Relaxed surfaces of MgBeH4 (I41/amd)

Miller indices refer to the conventional cell with roughly a = 6.0 Å, c = 5.4 Å. A slab's termination, or an adsorbate's site, needn't be the most stable one. Unless it was free, the lattice is the bulk crystal's, which may come from another functional.

A (100) slab (8 Be, 32 H and 8 Mg atoms), relaxed in r2SCAN+rVV10:
48
Lattice="5.2721 0 0 0 6.0877 0 0 0 25.6652" pbc="T T F"
H 0.327 1.522 7.138
H 4.945 4.566 7.138
H 3.655 0.438 8.14
H 3.655 2.606 8.14
H 1.618 3.482 8.14
H 1.618 5.65 8.14
Be 4.606 1.522 8.161
Be 0.666 4.566 8.161
Mg 1.878 1.522 8.313
Mg 3.394 4.566 8.313
H 0.135 1.522 9.385
H 5.137 4.566 9.385
H 2.378 1.522 10.198
H 2.894 4.566 10.198
H 4.191 0.413 11.325
Mg 0.639 1.522 11.315
Be 3.288 1.522 11.309
H 4.191 2.631 11.325
H 1.081 3.457 11.325
Be 1.984 4.566 11.309
Mg 4.633 4.566 11.315
H 1.081 5.675 11.325
H 2.377 1.522 12.41
H 2.895 4.566 12.41
H 0.259 1.522 13.256
H 5.013 4.566 13.256
H 3.717 0.413 14.34
H 3.717 2.631 14.34
H 1.555 3.457 14.34
H 1.555 5.675 14.34
Mg 1.997 1.522 14.35
Be 4.62 1.522 14.356
Be 0.652 4.566 14.356
Mg 3.275 4.566 14.35
H 0.258 1.522 15.467
H 5.014 4.566 15.467
H 2.501 1.522 16.28
H 2.771 4.566 16.28
Mg 0.758 1.522 17.352
Mg 4.514 4.566 17.352
H 4.254 0.438 17.525
Be 3.302 1.522 17.504
H 4.254 2.606 17.525
H 1.018 3.482 17.525
Be 1.97 4.566 17.504
H 1.018 5.65 17.525
H 2.309 1.522 18.527
H 2.963 4.566 18.527

A (110) slab (6 Be, 24 H and 6 Mg atoms), relaxed in r2SCAN+rVV10:
36
Lattice="5.0477 0 0 -2.2944 4.4961 0 0 0 26.6469" pbc="T T F"
H -0.289 2.765 7.007
H 1.895 3.979 7.007
Be 0.803 3.372 7.755
Mg -0.574 1.124 8.011
H 2.737 0.027 8.611
H 1.164 2.221 8.611
H 0.332 0.07 9.35
H 3.568 2.178 9.35
Mg 1.95 1.124 10.077
Be -1.721 3.372 10.106
H 2.193 2.986 10.883
H -0.587 3.758 10.883
H 3.339 0.752 11.459
H 0.561 1.496 11.459
Be -0.574 1.124 12.247
Mg 0.803 3.372 12.245
H -0.774 2.305 13.029
H 2.38 4.439 13.029
H 1.75 2.305 13.618
H -0.144 4.439 13.618
Be 1.95 1.124 14.4
Mg -1.721 3.372 14.402
H 0.815 0.752 15.188
H 3.085 1.496 15.188
H -0.331 2.986 15.764
H 1.937 3.758 15.764
Be 0.803 3.372 16.541
Mg -0.574 1.124 16.57
H 2.856 0.07 17.297
H 1.044 2.178 17.297
H 0.213 0.027 18.036
H 3.687 2.221 18.036
Mg 1.95 1.124 18.636
Be -1.721 3.372 18.892
H 2.235 2.765 19.64
H -0.629 3.979 19.64

A (310) slab (12 Be, 48 H and 12 Mg atoms), relaxed in r2SCAN+rVV10:
72
Lattice="5.2721 0 0 -2.636 9.6256 0 0 0 27.0081" pbc="T T F"
H 2.134 9.088 7.126
H 1.68 0.528 7.681
H 2.878 5.88 8.073
Be -2.041 9.267 8.07
Mg 0.585 9.135 8.295
H -1.254 8.082 8.442
H 0.933 7.251 8.653
Be 1.896 6.227 9.04
H 2.292 2.977 9.066
Mg -0.854 6.276 9.195
H 5.087 0.037 9.252
H 0.95 5.196 9.368
H -1.05 4.346 9.63
Be 3.29 3.328 10.021
H 2.861 0.1 10.081
Mg 0.748 3.4 10.166
H 2.699 6.607 10.208
H 4.252 2.286 10.323
H 1.085 1.561 10.852
H -0.29 6.87 10.988
Be 1.974 0.485 11.135
Mg 4.632 0.509 11.095
H 2.505 3.743 11.177
H -1.574 9.065 11.489
H 1.539 8.278 11.713
H 0.247 3.991 11.944
Be 0.635 7.218 12.045
Mg 3.254 7.229 12.066
H 2.913 0.833 12.154
H 1.542 6.171 12.411
H 3.708 5.389 12.677
H -0.26 1.105 12.961
Be -0.657 4.332 13.008
Mg 1.99 4.331 13.018
H -0.265 7.561 13.099
H 3.715 3.282 13.377
H 1.557 2.494 13.631
H 2.901 7.84 13.909
Be 0.657 1.444 14
Mg 3.282 1.445 13.991
H 0.26 4.671 14.047
H 1.565 0.386 14.331
H 1.094 9.23 14.597
H 2.359 4.942 14.854
Mg -0.618 8.172 14.942
Be 2.001 8.182 14.963
H -0.247 1.784 15.065
H 1.097 7.123 15.295
H -1.062 6.336 15.519
H 2.767 2.033 15.831
Mg 0.64 5.267 15.913
Be 3.298 5.29 15.873
H 2.926 8.53 16.02
H -1.085 4.215 16.156
H 1.02 3.489 16.685
Mg 4.524 2.375 16.842
H -0.063 8.794 16.8
H 2.411 5.675 16.927
Be 1.982 2.448 16.987
H 1.05 1.429 17.378
H 4.322 0.579 17.64
H 0.185 5.738 17.756
Mg -1.782 9.125 17.813
H 2.98 2.798 17.942
Be 0.74 9.174 17.968
H 1.703 8.15 18.355
H -1.382 7.319 18.566
Mg 2.051 6.266 18.713
Be -0.595 6.134 18.938
H -0.242 9.521 18.936
H 3.592 5.247 19.327
H 0.502 6.313 19.882

A (321) slab (14 Be, 56 H and 14 Mg atoms), relaxed in r2SCAN+rVV10 with the first 32 atoms held:
84
Lattice="5.0477 0 0 1.8354 12.0363 0 0 0 25.7909" pbc="T T F"
H 1.943 6.673 11.03
H 4.05 0.368 11.139
Mg 2.18 8.712 11.086
H 3.091 4.363 11.285
H 4.71 5.994 11.29
H 3.751 9.989 11.436
Mg 0.574 1.645 11.488
H 0.81 3.684 11.545
Be 5.851 6.613 11.89
H 6.275 10.199 11.984
H 5.656 7.996 12.199
Be 6.08 11.581 12.292
H 4.238 2.474 12.638
Mg 4.474 4.514 12.694
H 3.132 8.206 12.747
H 0.337 0.165 12.893
H 1.957 1.795 12.898
H 0.998 5.79 13.044
Mg 4.703 9.482 13.096
H 4.94 11.522 13.153
Be 3.097 2.414 13.498
H 3.521 6 13.592
H 2.903 3.797 13.807
Be 3.327 7.383 13.9
H 3.32 10.312 14.246
Mg 1.721 0.315 14.302
H 5.427 4.007 14.355
H 4.467 8.002 14.501
H 6.087 9.632 14.506
H 3.292 1.591 14.652
Mg 1.95 5.283 14.704
H 2.186 7.323 14.761
H 1.854 9.96 7.353
H 5.491 3.236 7.567
H 3.712 11.452 7.578
H 4.352 8.575 7.807
H 2.354 5.956 8.016
Mg 5.169 10.188 8.02
H 3.289 2.259 8.073
Be 2.449 11.014 8.105
Mg 0.829 4.982 8.211
H 6.405 11.948 8.301
Be 4.449 2.957 8.536
H 4.848 6.507 8.705
Be 4.697 7.892 9.015
H 4.207 4.275 9.077
Mg 3.258 0.957 9.481
H 2.611 10.335 9.454
H 5.829 8.57 9.608
H 4.864 2.14 9.696
H 1.723 4.467 9.686
H 4.899 10.912 9.708
Mg 3.231 5.82 9.774
H 3.536 7.861 9.88
Be 3.643 10.889 10.307
H 1.556 0.23 10.49
H 2.238 2.317 10.493
Be 1.992 3.679 10.775
Be 2.138 10.317 15.016
H 0.738 1.729 15.3
H 1.892 11.679 15.298
Be 0.487 3.106 15.484
H 5.642 6.135 15.911
Mg 5.946 8.175 16.017
H 4.278 3.084 16.083
H 2.407 9.529 16.104
H 4.314 11.856 16.094
H 3.348 5.425 16.182
Mg 4.084 1.002 16.309
H 1.519 3.661 16.337
H 4.971 9.721 16.714
Be 4.48 6.103 16.776
H 4.33 7.489 17.086
Be 4.729 11.039 17.255
H 2.773 2.048 17.49
Mg 3.301 9.014 17.58
Be 1.681 2.982 17.685
H 5.889 11.736 17.718
Mg 4.009 3.807 17.77
H 1.775 8.039 17.775
H 4.825 5.421 17.984
H 0.418 2.544 18.213
H 3.687 10.76 18.224
H 2.276 4.035 18.438
